Relaxed point defects in NaMg2GaTe4 (Pmn21)

Each is one defect in a periodic cell, named by the atoms that it adds and removes. Nearby atoms may have rearranged, and its site needn't be the most stable one. Unless it was free, the lattice is the bulk crystal's, which may come from another functional.

One Te vacancy (Ga6Mg12Na6Te23, charge +2), relaxed in r2SCAN+rVV10:
47
Lattice="0 7.6866 -7.3982 9.4941 0 -7.3982 -9.4941 -7.6866 -7.3982" pbc="T T T"
Te -0.098 -1.187 -19.253
Ga -0.554 1.066 -18.158
Te 0.012 -6.129 -15.834
Te -2.58 -2.568 -15.659
Te 2.499 -2.463 -15.687
Te -0.008 1.603 -15.736
Te 4.754 1.127 -15.578
Te 6.853 5.135 -15.647
Te -4.634 1.122 -15.536
Mg -2.433 -5.224 -14.882
Ga -4.748 -1.416 -14.787
Na -0.064 -1.256 -14.697
Mg 2.498 2.489 -14.717
Mg -2.428 2.575 -14.653
Te 4.693 -1.842 -12.19
Te -1.876 -4.948 -12.111
Te -4.781 -1.491 -12.15
Te 4.74 6.105 -12.051
Te 2.239 2.43 -11.952
Te 7.377 2.457 -12.04
Te -2.127 2.56 -11.897
Te -0.067 -1.109 -11.691
Na -4.473 -6.384 -11.287
Na -4.852 1.424 -11.281
Na 4.862 1.083 -11.166
Mg -7.176 -2.406 -11.066
Mg -2.432 -2.424 -10.964
Ga 0.025 1.428 -10.992
Mg 7.082 5.022 -11.039
Mg 2.368 5.06 -11.017
Mg 2.383 -1.808 -10.764
Mg -6.921 -5.17 -8.782
Te 0.068 1.66 -8.384
Te -2.628 -2.528 -8.229
Te 2.548 -2.543 -8.154
Te 2.603 5.095 -8.226
Te 4.733 1.078 -8.071
Na -0.011 6.394 -7.548
Ga -4.802 -1.381 -7.402
Na -0.067 -1.175 -7.388
Mg -2.402 2.495 -7.422
Ga 4.741 -1.428 -7.255
Mg 2.49 2.503 -7.249
Te 0.043 -1.228 -4.359
Te 2.204 2.526 -4.389
Mg -2.327 -2.496 -3.61
Ga -0.037 1.276 -3.631

One Te vacancy (Ga6Mg12Na6Te23, charge -2), relaxed in r2SCAN+rVV10:
47
Lattice="0 7.6866 -7.3982 9.4941 0 -7.3982 -9.4941 -7.6866 -7.3982" pbc="T T T"
Te -0.026 -1.33 -19.056
Ga 0.711 1.456 -18.535
Te 0.057 -5.895 -15.77
Te -0.075 1.71 -15.766
Te -2.703 -2.469 -15.721
Te 6.984 5.209 -15.678
Te 4.697 1.229 -15.553
Te -4.936 1.273 -15.305
Na 0.002 -1.182 -14.994
Mg -2.422 -5.078 -14.706
Ga -4.804 -1.289 -14.684
Mg -2.465 2.533 -14.656
Mg 2.313 2.548 -14.719
Te 4.777 -1.515 -12.21
Te 4.716 6.041 -12.203
Te -4.769 -1.511 -12.066
Te -1.863 -5.186 -12.018
Te 7.337 2.394 -11.995
Te 0.052 -1.221 -11.856
Te 2.057 2.576 -11.939
Te -2.366 2.43 -11.849
Mg 2.364 -2.987 -11.65
Na -5.397 1.473 -11.3
Mg -7.179 -2.663 -11.144
Mg -2.305 -2.604 -11.146
Ga -0.095 1.299 -11.069
Na 4.648 1.266 -11.102
Mg 7.133 5.038 -11.129
Na -4.454 -6.464 -11.004
Mg 2.334 5.177 -10.989
Te 2.704 -2.668 -8.622
Te -6.831 -2.487 -8.372
Te -0.021 1.495 -8.414
Te -2.566 -2.533 -8.325
Te 2.526 5.188 -8.202
Te 4.747 1.153 -8.063
Na 0.151 -1.422 -7.488
Ga 4.713 -1.445 -7.46
Ga -4.699 -1.318 -7.437
Mg -2.421 2.536 -7.403
Mg 2.375 2.514 -7.362
Na -0.007 6.639 -7.255
Mg -7.177 -4.792 -6.761
Te 2.289 2.357 -4.569
Te 0.007 -1.178 -4.357
Mg -2.37 -2.565 -3.698
Ga 0.056 1.376 -3.586

One Te vacancy (Ga6Mg12Na6Te23, charge +1, atomic moments summing to 0.5 μB), relaxed in r2SCAN+rVV10:
47
Lattice="0 7.6866 -7.3982 9.4941 0 -7.3982 -9.4941 -7.6866 -7.3982" pbc="T T T"
Te -0.067 -1.172 -19.225
Ga 0.219 1.367 -18.408
Te -0.025 -6.148 -15.851
Te 2.486 -2.47 -15.754
Te 0.01 1.577 -15.754
Te -2.615 -2.542 -15.697
Te 6.838 5.137 -15.66
Te 4.692 1.14 -15.548
Te -4.67 1.166 -15.436
Mg -2.399 -5.139 -14.756
Ga -4.758 -1.393 -14.768
Na -0.076 -1.262 -14.746
Mg 2.386 2.466 -14.658
Mg -2.354 2.563 -14.685
Te 4.664 -1.835 -12.21
Te -4.789 -1.481 -12.137
Te 4.733 6.079 -12.056
Te -1.865 -5.016 -12.042
Te 7.341 2.461 -12.026
Te -2.186 2.511 -11.892
Te 2.222 2.453 -11.881
Te -0.076 -1.102 -11.703
Na -5.018 1.465 -11.275
Na -4.364 -6.448 -11.158
Mg -7.215 -2.467 -11.163
Na 4.832 1.064 -11.109
Mg 7.143 5.081 -11.075
Mg -2.429 -2.499 -11.033
Ga -0.004 1.432 -10.97
Mg 2.342 5.095 -11.001
Mg 2.34 -1.93 -10.796
Mg -6.956 -5.184 -8.765
Te 0.031 1.663 -8.355
Te -2.652 -2.536 -8.269
Te 2.559 -2.557 -8.158
Te 2.579 5.123 -8.213
Te 4.769 1.122 -8.029
Na -0.04 6.393 -7.45
Ga -4.827 -1.394 -7.436
Na -0.074 -1.21 -7.447
Mg -2.456 2.494 -7.406
Ga 4.733 -1.397 -7.26
Mg 2.48 2.512 -7.258
Te -0.002 -1.242 -4.393
Te 2.234 2.434 -4.392
Ga -0.06 1.271 -3.651
Mg -2.363 -2.539 -3.631

One Te vacancy (Ga6Mg12Na6Te23, charge -1, atomic moments summing to 0.4 μB), relaxed in r2SCAN+rVV10:
47
Lattice="0 7.6866 -7.3982 9.4941 0 -7.3982 -9.4941 -7.6866 -7.3982" pbc="T T T"
Te 0.045 -1.154 -18.996
Ga 0.614 1.684 -18.696
Te 0.002 1.81 -15.909
Te 0.013 -5.958 -15.771
Te 2.598 -2.518 -15.671
Te -2.718 -2.449 -15.722
Te 6.978 5.165 -15.664
Te 4.723 1.17 -15.485
Te -4.918 1.264 -15.261
Na -0.041 -1.088 -15.115
Mg -2.464 -5.071 -14.751
Ga -4.838 -1.319 -14.677
Mg -2.405 2.525 -14.707
Mg 2.357 2.514 -14.694
Te 4.748 -1.688 -12.172
Te 4.718 6.052 -12.212
Te -4.797 -1.519 -12.055
Te -1.98 -5.169 -12.039
Te 7.379 2.49 -11.971
Te 0.003 -1.227 -11.935
Te -2.256 2.412 -11.898
Te 2.113 2.542 -11.921
Mg 2.274 -2.87 -11.432
Na 4.731 1.187 -11.192
Na -5.202 1.437 -11.223
Mg -7.191 -2.642 -11.078
Mg -2.348 -2.584 -11.143
Ga -0.029 1.278 -11.058
Mg 7.176 5.163 -11.131
Na -4.545 -6.475 -10.979
Mg 2.338 5.169 -11.002
Te 2.688 -2.673 -8.545
Te -0.007 1.456 -8.421
Te -2.592 -2.55 -8.329
Te 2.501 5.181 -8.211
Te 4.738 1.145 -8.129
Na 0.112 -1.44 -7.453
Ga 4.735 -1.422 -7.46
Ga -4.72 -1.384 -7.393
Mg -2.392 2.504 -7.379
Mg 2.382 2.502 -7.373
Na -0.03 6.591 -7.214
Mg -7.212 -4.941 -6.917
Te 2.269 2.401 -4.569
Te 0.003 -1.168 -4.359
Mg -2.324 -2.605 -3.665
Ga 0.059 1.378 -3.602

One Mg vacancy (Ga6Mg11Na6Te24, charge -2), relaxed in r2SCAN+rVV10:
47
Lattice="0 7.6866 -7.3982 9.4941 0 -7.3982 -9.4941 -7.6866 -7.3982" pbc="T T T"
Te 0.026 -1.189 -19.087
Ga 0.004 1.402 -18.395
Te 0.072 -5.782 -15.878
Te -0.002 1.48 -15.758
Te -2.612 -2.565 -15.675
Te 4.74 1.14 -15.657
Te 7.001 5.266 -15.643
Te -4.862 1.224 -15.169
Na 0.178 -1.501 -14.977
Mg -2.439 2.47 -14.772
Mg 2.422 2.491 -14.813
Mg -2.367 -5.19 -14.724
Ga -4.68 -1.297 -14.707
Te 1.902 -5.13 -12.253
Te 4.765 -1.579 -12.199
Te -4.725 -1.7 -12.085
Te 7.265 2.537 -12.095
Te 4.739 6.16 -12.121
Te 2.138 2.563 -12.016
Te -2.275 -5.282 -11.895
Te -2.186 2.515 -11.946
Te 0.026 -1.177 -11.844
Na -4.983 1.277 -11.466
Mg 2.362 -2.652 -11.179
Mg -2.301 -2.61 -11.061
Na 4.718 1.234 -11.125
Ga -0.017 1.349 -11.094
Mg 7.152 5.137 -11.062
Mg 2.333 5.186 -11.034
Mg -7.132 -2.607 -10.945
Na -4.905 -6.398 -10.782
Te 0.005 1.593 -8.473
Te 2.661 -2.564 -8.355
Te -2.469 -2.537 -8.269
Te 2.615 5.217 -8.265
Te -6.705 -2.857 -8.238
Te 4.74 1.179 -8.08
Ga -4.737 -1.427 -7.481
Mg -2.449 2.558 -7.488
Ga 4.772 -1.358 -7.356
Na 0.097 -1.236 -7.375
Mg 2.399 2.593 -7.388
Na 0.147 6.788 -7.367
Te 2.088 2.506 -4.641
Te -0.019 -1.129 -4.326
Mg -2.359 -2.526 -3.663
Ga -0.1 1.444 -3.601

One Mg vacancy (Ga6Mg11Na6Te24, charge -1, atomic moments summing to 0.6 μB), relaxed in r2SCAN+rVV10:
47
Lattice="0 7.6866 -7.3982 9.4941 0 -7.3982 -9.4941 -7.6866 -7.3982" pbc="T T T"
Te 0.036 -1.209 -19.063
Ga 0.03 1.387 -18.417
Te 0.004 -5.673 -15.895
Te 0.021 1.482 -15.787
Te -2.657 -2.504 -15.671
Te 4.727 1.087 -15.651
Te 6.996 5.252 -15.617
Te -4.819 1.26 -15.249
Na 0.144 -1.487 -14.972
Mg 2.436 2.476 -14.789
Mg -2.46 -5.167 -14.724
Ga -4.779 -1.304 -14.678
Mg -2.378 2.516 -14.747
Te 1.934 -5.175 -12.334
Te 4.782 -1.62 -12.171
Te -4.737 -1.676 -12.07
Te 7.251 2.526 -12.094
Te 4.732 6.156 -12.133
Te 2.15 2.573 -12
Te -2.232 -5.242 -11.914
Te 0.047 -1.188 -11.864
Te -2.151 2.508 -11.943
Na -4.916 1.295 -11.436
Mg 2.368 -2.681 -11.185
Mg -2.278 -2.576 -11.069
Na 4.711 1.211 -11.132
Ga 0.017 1.336 -11.088
Mg 7.131 5.128 -11.074
Mg -7.128 -2.65 -10.963
Mg 2.34 5.194 -11.026
Na -4.869 -6.398 -10.881
Te -0.002 1.576 -8.472
Te 2.654 -2.597 -8.368
Te -2.436 -2.527 -8.275
Te -6.691 -2.858 -8.212
Te 2.543 5.246 -8.24
Te 4.7 1.168 -8.087
Mg -2.456 2.532 -7.489
Ga -4.677 -1.453 -7.424
Ga 4.753 -1.376 -7.368
Mg 2.372 2.593 -7.386
Na 0.083 6.854 -7.354
Na 0.131 -1.229 -7.343
Te 2.086 2.483 -4.636
Te -0.02 -1.126 -4.294
Mg -2.338 -2.542 -3.626
Ga -0.114 1.439 -3.615

One Ga vacancy (Ga5Mg12Na6Te24, charge -3), relaxed in r2SCAN+rVV10:
47
Lattice="0 7.6866 -7.3982 9.4941 0 -7.3982 -9.4941 -7.6866 -7.3982" pbc="T T T"
Te -0.015 -1.304 -18.678
Te 0.014 -5.873 -15.933
Te -0.014 2.006 -15.9
Te -2.779 -2.531 -15.724
Te 2.62 -2.437 -15.654
Te 7.123 5.331 -15.571
Te -4.695 1.185 -15.476
Na -0.099 -0.948 -15.417
Te 4.729 1.25 -15.408
Mg -2.469 -5.076 -14.666
Ga -4.852 -1.335 -14.702
Mg 2.289 2.53 -14.654
Mg -2.321 2.544 -14.644
Na -9.48 -0.664 -14.158
Te 4.801 -1.63 -12.155
Te 4.746 5.971 -12.163
Te -2.06 -5.3 -12.054
Te 1.985 -5.284 -12.087
Te -4.803 -1.565 -12.095
Te 7.337 2.366 -12.076
Te -0.022 -1.192 -11.975
Te 2.124 2.544 -11.855
Te -2.228 2.516 -11.826
Mg -2.368 -2.749 -11.257
Mg 2.324 -2.743 -11.314
Na 4.717 1.187 -11.159
Na -4.554 -6.512 -11.15
Mg -7.205 -2.681 -11.064
Na -4.974 1.327 -11.109
Ga -0.046 1.27 -11.066
Mg 7.207 4.981 -11.112
Mg 2.321 5.185 -10.965
Te 2.781 -2.63 -8.452
Te -2.642 -2.559 -8.396
Te -0.008 1.396 -8.416
Te 2.368 5.291 -8.163
Te 4.729 1.172 -8.121
Na 0.082 -1.582 -7.558
Mg -2.363 2.593 -7.459
Ga 4.785 -1.378 -7.391
Ga -4.684 -1.33 -7.393
Mg 2.362 2.562 -7.422
Mg -6.973 -5.039 -7.282
Te 2.265 2.37 -4.634
Te 0.02 -1.198 -4.458
Ga 0.044 1.35 -3.692
Mg -2.303 -2.509 -3.583

One Ga vacancy (Ga5Mg12Na6Te24, charge -2, atomic moments summing to 0.5 μB), relaxed in r2SCAN+rVV10:
47
Lattice="0 7.6866 -7.3982 9.4941 0 -7.3982 -9.4941 -7.6866 -7.3982" pbc="T T T"
Te -0.016 -1.278 -18.773
Te 0.01 -6.014 -15.984
Te -0.042 2.078 -15.853
Te -2.733 -2.472 -15.753
Te 2.553 -2.442 -15.675
Te 7.086 5.281 -15.588
Na -0.094 -0.886 -15.486
Te 4.689 1.23 -15.427
Te -4.746 1.212 -15.348
Mg -2.347 -5.026 -14.775
Ga -4.839 -1.358 -14.701
Mg 2.289 2.543 -14.614
Mg -2.341 2.557 -14.548
Te 4.743 -1.722 -12.179
Te 1.673 -5.191 -12.109
Te -1.708 -5.146 -12.118
Te -4.791 -1.663 -12.096
Te 7.327 2.338 -12.079
Te 4.779 6.063 -12.137
Te -0.013 -1.092 -12
Te 2.166 2.546 -11.825
Te -2.274 2.485 -11.747
Mg -2.277 -2.6 -11.192
Mg 2.238 -2.636 -11.231
Mg 7.216 4.972 -11.157
Na -4.338 -6.442 -11.055
Mg -7.248 -2.715 -11.081
Na 4.728 1.094 -11.097
Na -5.13 1.25 -11.131
Ga -0.028 1.339 -11.012
Mg 2.358 5.2 -10.992
Te -2.692 -2.583 -8.375
Te 2.785 -2.606 -8.411
Te 0.014 1.384 -8.376
Te 2.418 5.253 -8.192
Te 4.805 1.214 -8.048
Na 0.05 -1.619 -7.568
Mg -2.381 2.549 -7.469
Mg -7.114 -5.042 -7.359
Ga 4.809 -1.352 -7.366
Ga -4.747 -1.344 -7.41
Mg 2.391 2.549 -7.394
Na 0.02 6.795 -6.915
Te 2.314 2.326 -4.602
Te 0.017 -1.246 -4.486
Ga 0.053 1.298 -3.764
Mg -2.324 -2.519 -3.594

One interstitial Te atom (Ga6Mg12Na6Te25, charge -2), loosely relaxed in r2SCAN+rVV10:
49
Lattice="0 7.6866 -7.3982 9.4941 0 -7.3982 -9.4941 -7.6866 -7.3982" pbc="T T T"
Te 0.063 -1.102 -19.405
Ga 0.046 1.417 -18.154
Te 0.058 -5.993 -15.961
Te -2.615 -2.658 -15.812
Te 6.99 5.24 -15.823
Te 0.001 0.406 -15.617
Te -4.524 1.146 -15.489
Te 4.514 1.288 -15.456
Mg -1.957 2.428 -14.963
Mg 1.916 2.444 -14.97
Mg -2.444 -5.251 -14.873
Ga -4.645 -1.388 -14.799
Na -0.022 -2.572 -14.284
Te -2.019 -5.11 -12.151
Te -4.654 -1.687 -12.175
Te 2.189 -5.167 -12.058
Te 4.488 -1.498 -12.059
Te 7.311 2.564 -12.085
Te -2.193 2.662 -12.134
Te 2.066 2.72 -12.147
Te 4.92 6.313 -12.109
Te -0.029 -0.929 -11.749
Na 4.625 1.386 -11.271
Mg -7.177 -2.483 -11.178
Na -4.707 1.219 -11.153
Mg 7.306 5.214 -11.164
Mg 2.432 5.323 -11.245
Na -4.638 -6.172 -11.121
Ga -0.047 1.611 -11.113
Mg -2.189 -2.553 -10.847
Mg 2.127 -2.572 -10.826
Te -0.041 -3.907 -9.216
Te -0.064 1.738 -8.488
Te -6.918 -2.675 -8.398
Te 2.668 5.23 -8.431
Te 4.719 1.21 -8.211
Te -2.867 -2.382 -8.115
Te 2.787 -2.447 -8.096
Na -0.031 -1.19 -7.66
Na 0.073 6.509 -7.616
Mg -2.549 2.607 -7.479
Mg 2.399 2.621 -7.479
Mg -6.899 -5.269 -7.412
Ga -5 -1.253 -7.298
Ga 4.906 -1.277 -7.347
Te 2.172 2.552 -4.702
Te -0.016 -1.094 -4.51
Mg -2.476 -2.391 -3.85
Ga -0.005 1.428 -3.789

One interstitial Te atom (Ga6Mg12Na6Te25, charge -1, atomic moments summing to 0.6 μB), loosely relaxed in r2SCAN+rVV10:
49
Lattice="0 7.6866 -7.3982 9.4941 0 -7.3982 -9.4941 -7.6866 -7.3982" pbc="T T T"
Te 0.072 -1.243 -19.653
Ga 0.073 1.191 -18.604
Te 0.037 0.663 -15.99
Te 0.081 -5.979 -15.903
Te 6.963 5.22 -15.852
Te 2.357 -2.456 -15.774
Te -2.387 -2.459 -15.717
Te -4.574 1.167 -15.539
Te 4.551 1.345 -15.44
Mg 2.049 2.584 -14.962
Mg -2.433 -5.132 -14.929
Mg -2.155 2.531 -14.931
Ga -4.59 -1.38 -14.799
Na 0.024 -3.091 -13.886
Te -2.003 -5.092 -12.154
Te -4.639 -1.678 -12.176
Te 2.166 -5.089 -12.095
Te 4.447 -1.536 -12.064
Te -2.216 2.602 -12.111
Te 2.056 2.632 -12.139
Te 4.96 6.238 -12.122
Te 7.324 2.538 -12.028
Te -0.06 -0.983 -11.739
Mg 2.471 5.253 -11.283
Na -4.619 -6.266 -11.194
Mg -7.151 -2.49 -11.197
Na 4.635 1.337 -11.236
Na -4.759 1.207 -11.124
Ga -0.064 1.562 -11.079
Mg 7.335 5.184 -11.113
Mg -2.222 -2.561 -10.805
Mg 2.097 -2.543 -10.75
Te -0.109 -3.867 -8.987
Te -0.052 1.721 -8.46
Te 2.799 5.164 -8.473
Te 4.759 1.254 -8.177
Te -3.007 -2.365 -8.114
Te 2.755 -2.321 -8.042
Na 0.143 6.451 -7.937
Mg -6.879 -5.116 -7.493
Na -0.136 -1.162 -7.466
Ga 4.953 -1.241 -7.351
Mg -2.507 2.633 -7.423
Mg 2.41 2.605 -7.443
Ga -5.113 -1.184 -7.288
Te 2.193 2.533 -4.665
Te -0.001 -1.124 -4.373
Mg -2.508 -2.429 -3.875
Ga 0.016 1.429 -3.732

One interstitial Te atom (Ga6Mg12Na6Te25, charge -3, atomic moments summing to 0.6 μB), loosely relaxed in r2SCAN+rVV10:
49
Lattice="0 7.6866 -7.3982 9.4941 0 -7.3982 -9.4941 -7.6866 -7.3982" pbc="T T T"
Te 0.058 -1.263 -19.399
Ga 0.07 1.295 -18.051
Te 0.074 -5.958 -16.002
Te -2.555 -2.585 -15.829
Te 7.015 5.29 -15.838
Te -4.501 1.172 -15.582
Te 4.503 1.321 -15.455
Te -0.021 0.359 -15.232
Mg -2.464 -5.183 -14.93
Mg -1.948 2.384 -14.9
Mg 1.871 2.405 -14.908
Ga -4.619 -1.351 -14.832
Na -0.01 -2.618 -14.023
Te -2.013 -5.065 -12.26
Te 2.192 -5.106 -12.207
Te -4.654 -1.597 -12.197
Te 4.484 -1.474 -12.085
Te 7.296 2.491 -12.114
Te -2.247 2.668 -12.087
Te 2.048 2.743 -12.106
Te 4.927 6.263 -12.144
Te -0.034 -0.955 -11.429
Na 4.595 1.394 -11.292
Na -4.537 -6.224 -11.226
Mg -7.138 -2.543 -11.243
Na -4.81 1.287 -11.155
Mg 7.296 5.124 -11.19
Mg 2.425 5.345 -11.241
Ga -0.076 1.625 -11.097
Mg -2.263 -2.629 -10.852
Mg 2.178 -2.654 -10.833
Te -0.061 -3.987 -9.196
Te -6.986 -2.576 -8.452
Te -0.067 1.819 -8.459
Te 2.681 5.257 -8.434
Te 4.711 1.218 -8.246
Te 2.782 -2.481 -8.101
Te -2.88 -2.4 -8.109
Na -0.034 -1.17 -7.8
Na 0.108 6.58 -7.571
Mg -6.831 -5.161 -7.498
Mg -2.559 2.649 -7.499
Mg 2.411 2.642 -7.489
Ga 4.897 -1.278 -7.385
Ga -5.016 -1.242 -7.338
Te 2.236 2.479 -4.72
Te -0.012 -1.1 -4.572
Mg -2.483 -2.367 -3.873
Ga 0.014 1.412 -3.809

One interstitial Na atom (Ga6Mg12Na7Te24, charge +1), relaxed in r2SCAN+rVV10:
49
Lattice="0 7.6866 -7.3982 9.4941 0 -7.3982 -9.4941 -7.6866 -7.3982" pbc="T T T"
Te 0.004 -1.147 -19.121
Ga 0.01 1.398 -18.534
Te 0.003 2.034 -15.994
Te 0.028 -6.146 -15.815
Te 6.927 5.141 -15.663
Te -2.466 -2.556 -15.614
Te 2.476 -2.537 -15.62
Te -4.622 1.046 -15.578
Te 4.726 1.137 -15.432
Na -0.006 -0.726 -14.99
Mg -2.509 -5.29 -14.913
Ga -4.685 -1.454 -14.719
Mg -2.444 2.554 -14.737
Mg 2.451 2.554 -14.721
Na 0.02 -3.593 -13.735
Te 2.178 -5.154 -12.098
Te -2.148 -5.148 -12.101
Te 4.73 -1.675 -12.102
Te -4.752 -1.594 -12.108
Te 4.772 6.036 -12.128
Te -2.164 2.507 -11.974
Te 2.142 2.501 -11.959
Te 7.345 2.511 -11.941
Te -0.01 -1.169 -11.783
Na -4.732 -6.476 -11.237
Na 4.739 1.185 -11.18
Na -4.753 1.246 -11.075
Mg 2.355 5.139 -11.061
Mg 2.335 -2.552 -10.989
Mg -7.161 -2.537 -11.032
Mg -2.37 -2.541 -11.024
Ga -0.016 1.392 -11.03
Mg 7.167 5.136 -11.027
Te -0.031 1.542 -8.421
Te -2.71 -2.535 -8.269
Te 2.669 5.107 -8.281
Te 2.596 -2.522 -8.227
Te 4.663 1.095 -8.124
Mg -6.922 -5.28 -7.513
Na -0.067 -1.307 -7.39
Na 0.059 6.372 -7.387
Ga -4.83 -1.389 -7.3
Ga 4.772 -1.417 -7.343
Mg -2.419 2.515 -7.334
Mg 2.366 2.501 -7.347
Te 2.151 2.533 -4.562
Te 0.013 -1.176 -4.347
Ga 0.007 1.356 -3.653
Mg -2.328 -2.547 -3.646

One interstitial Mg atom (Ga6Mg13Na6Te24, charge +2), relaxed in r2SCAN+rVV10:
49
Lattice="0 7.6866 -7.3982 9.4941 0 -7.3982 -9.4941 -7.6866 -7.3982" pbc="T T T"
Te 0.003 -1.167 -19.179
Ga -0.002 1.341 -18.531
Te -0.001 2.111 -16.04
Te 0.041 -6.099 -15.774
Te -4.575 0.962 -15.68
Te 2.381 -2.579 -15.575
Te 6.946 5.071 -15.64
Te -2.37 -2.597 -15.547
Te 4.707 1.084 -15.416
Mg -2.55 -5.355 -14.987
Na -0.005 -0.626 -14.998
Ga -4.654 -1.491 -14.682
Mg -2.466 2.506 -14.745
Mg 2.454 2.516 -14.699
Mg 0.01 -3.635 -13.736
Te -2.057 -5.067 -12.199
Te 2.064 -5.08 -12.209
Te 4.726 -1.742 -12.068
Te -4.77 -1.496 -12.069
Te 4.806 6.006 -12.085
Te -2.166 2.474 -11.985
Te 2.146 2.456 -11.943
Te 7.346 2.473 -11.924
Te -0.02 -1.273 -11.832
Na -4.693 -6.458 -11.386
Na 4.743 1.128 -11.168
Mg -7.17 -2.536 -11.029
Mg -2.423 -2.506 -10.986
Na -4.818 1.377 -11.047
Ga -0.021 1.363 -11.047
Mg 2.394 5.099 -11.034
Mg 7.203 5.096 -11.005
Mg 2.339 -2.543 -10.913
Te -0.042 1.387 -8.434
Te -2.79 -2.588 -8.253
Te 2.733 5.029 -8.262
Te 2.599 -2.559 -8.167
Te 4.641 1.013 -8.108
Mg -6.845 -5.34 -7.593
Na 0.098 6.35 -7.477
Mg 2.333 2.424 -7.355
Ga 4.803 -1.493 -7.302
Ga -4.887 -1.425 -7.254
Na -0.112 -1.439 -7.287
Mg -2.403 2.439 -7.331
Te 2.153 2.54 -4.561
Te 0.044 -1.188 -4.24
Mg -2.308 -2.583 -3.617
Ga 0.021 1.367 -3.64

One interstitial Mg atom (Ga6Mg13Na6Te24, charge +1, atomic moments summing to 0.5 μB), relaxed in r2SCAN+rVV10:
49
Lattice="0 7.6866 -7.3982 9.4941 0 -7.3982 -9.4941 -7.6866 -7.3982" pbc="T T T"
Te 0.006 -1.172 -19.147
Ga 0.01 1.366 -18.533
Te -0.002 2.092 -16.022
Te 0.04 -6.121 -15.761
Te -4.586 0.983 -15.672
Te 2.403 -2.55 -15.568
Te 6.942 5.079 -15.647
Te -2.407 -2.571 -15.544
Te 4.725 1.122 -15.385
Mg -2.555 -5.321 -14.993
Na -0.018 -0.671 -15.021
Ga -4.689 -1.479 -14.694
Mg -2.467 2.524 -14.729
Mg 2.451 2.544 -14.686
Mg 0.024 -3.687 -13.72
Te -2.112 -5.139 -12.197
Te 2.138 -5.13 -12.194
Te 4.75 -1.691 -12.082
Te -4.778 -1.512 -12.079
Te 4.808 5.995 -12.112
Te -0.02 -1.321 -11.958
Te -2.192 2.48 -11.992
Te 2.156 2.491 -11.953
Te 7.341 2.49 -11.865
Na -4.705 -6.494 -11.356
Na 4.722 1.166 -11.156
Mg -2.398 -2.542 -11.07
Mg 2.394 5.095 -11.052
Mg 2.335 -2.551 -11.006
Mg -7.167 -2.532 -11.008
Na -4.787 1.345 -11.014
Ga -0.021 1.315 -11.013
Mg 7.198 5.12 -10.981
Te -2.762 -2.582 -8.314
Te -0.059 1.419 -8.34
Te 2.706 5.023 -8.271
Te 2.606 -2.552 -8.239
Te 4.627 1.038 -8.096
Mg -6.847 -5.303 -7.588
Na 0.092 6.327 -7.438
Ga 4.793 -1.479 -7.33
Ga -4.842 -1.409 -7.279
Na -0.093 -1.436 -7.311
Mg 2.31 2.43 -7.314
Mg -2.395 2.465 -7.267
Te 2.166 2.536 -4.522
Te 0.037 -1.198 -4.259
Mg -2.315 -2.606 -3.634
Ga 0.023 1.352 -3.628

One interstitial Ga atom (Ga7Mg12Na6Te24, charge +3), relaxed in r2SCAN+rVV10:
49
Lattice="0 7.6866 -7.3982 9.4941 0 -7.3982 -9.4941 -7.6866 -7.3982" pbc="T T T"
Te -0.037 -1.331 -19.328
Ga -0.038 1.102 -18.536
Te 0.094 1.539 -15.977
Te -0.071 -6.018 -15.879
Te -2.576 -2.372 -15.715
Te 6.789 5.161 -15.64
Te -4.677 1.431 -15.232
Mg -2.129 2.749 -14.957
Mg -2.512 -5.076 -14.939
Te 4.726 1.15 -14.9
Na 0.026 -1.214 -14.8
Ga -4.711 -1.349 -14.701
Mg 2.337 2.599 -14.734
Ga -4.707 2.745 -12.877
Te 4.751 -2.269 -12.399
Te -1.945 -5.148 -12.152
Te 2.226 -5.227 -12.068
Te -4.694 -1.591 -12.118
Te -2.163 2.493 -12.051
Te 4.696 6.2 -12.119
Te 1.927 2.638 -11.986
Te 7.281 2.485 -11.881
Te 0.06 -1.211 -11.796
Na 4.573 1.16 -11.42
Mg -7.155 -2.639 -11.282
Na -4.596 -6.302 -11.182
Mg -2.274 -2.583 -11.145
Mg 7.054 5.138 -11.107
Mg 2.33 5.245 -11.003
Mg 2.28 -2.615 -10.938
Ga 0.051 1.222 -10.928
Na -4.778 0.875 -10.422
Te -6.921 -2.4 -8.496
Te -2.435 -2.324 -8.383
Te -0.024 1.806 -8.427
Te 4.71 1.166 -8.293
Te 2.537 -2.481 -8.224
Te 2.6 5.319 -8.225
Mg -7.252 -4.969 -7.581
Na -0.103 6.51 -7.573
Ga -4.723 -1.462 -7.547
Mg 2.489 2.62 -7.428
Ga 4.689 -1.288 -7.333
Na 0.094 -0.97 -7.304
Mg -2.393 2.613 -7.225
Te 2.192 2.409 -4.653
Te -0.031 -1.147 -4.313
Ga -0.009 1.397 -3.674
Mg -2.261 -2.551 -3.546
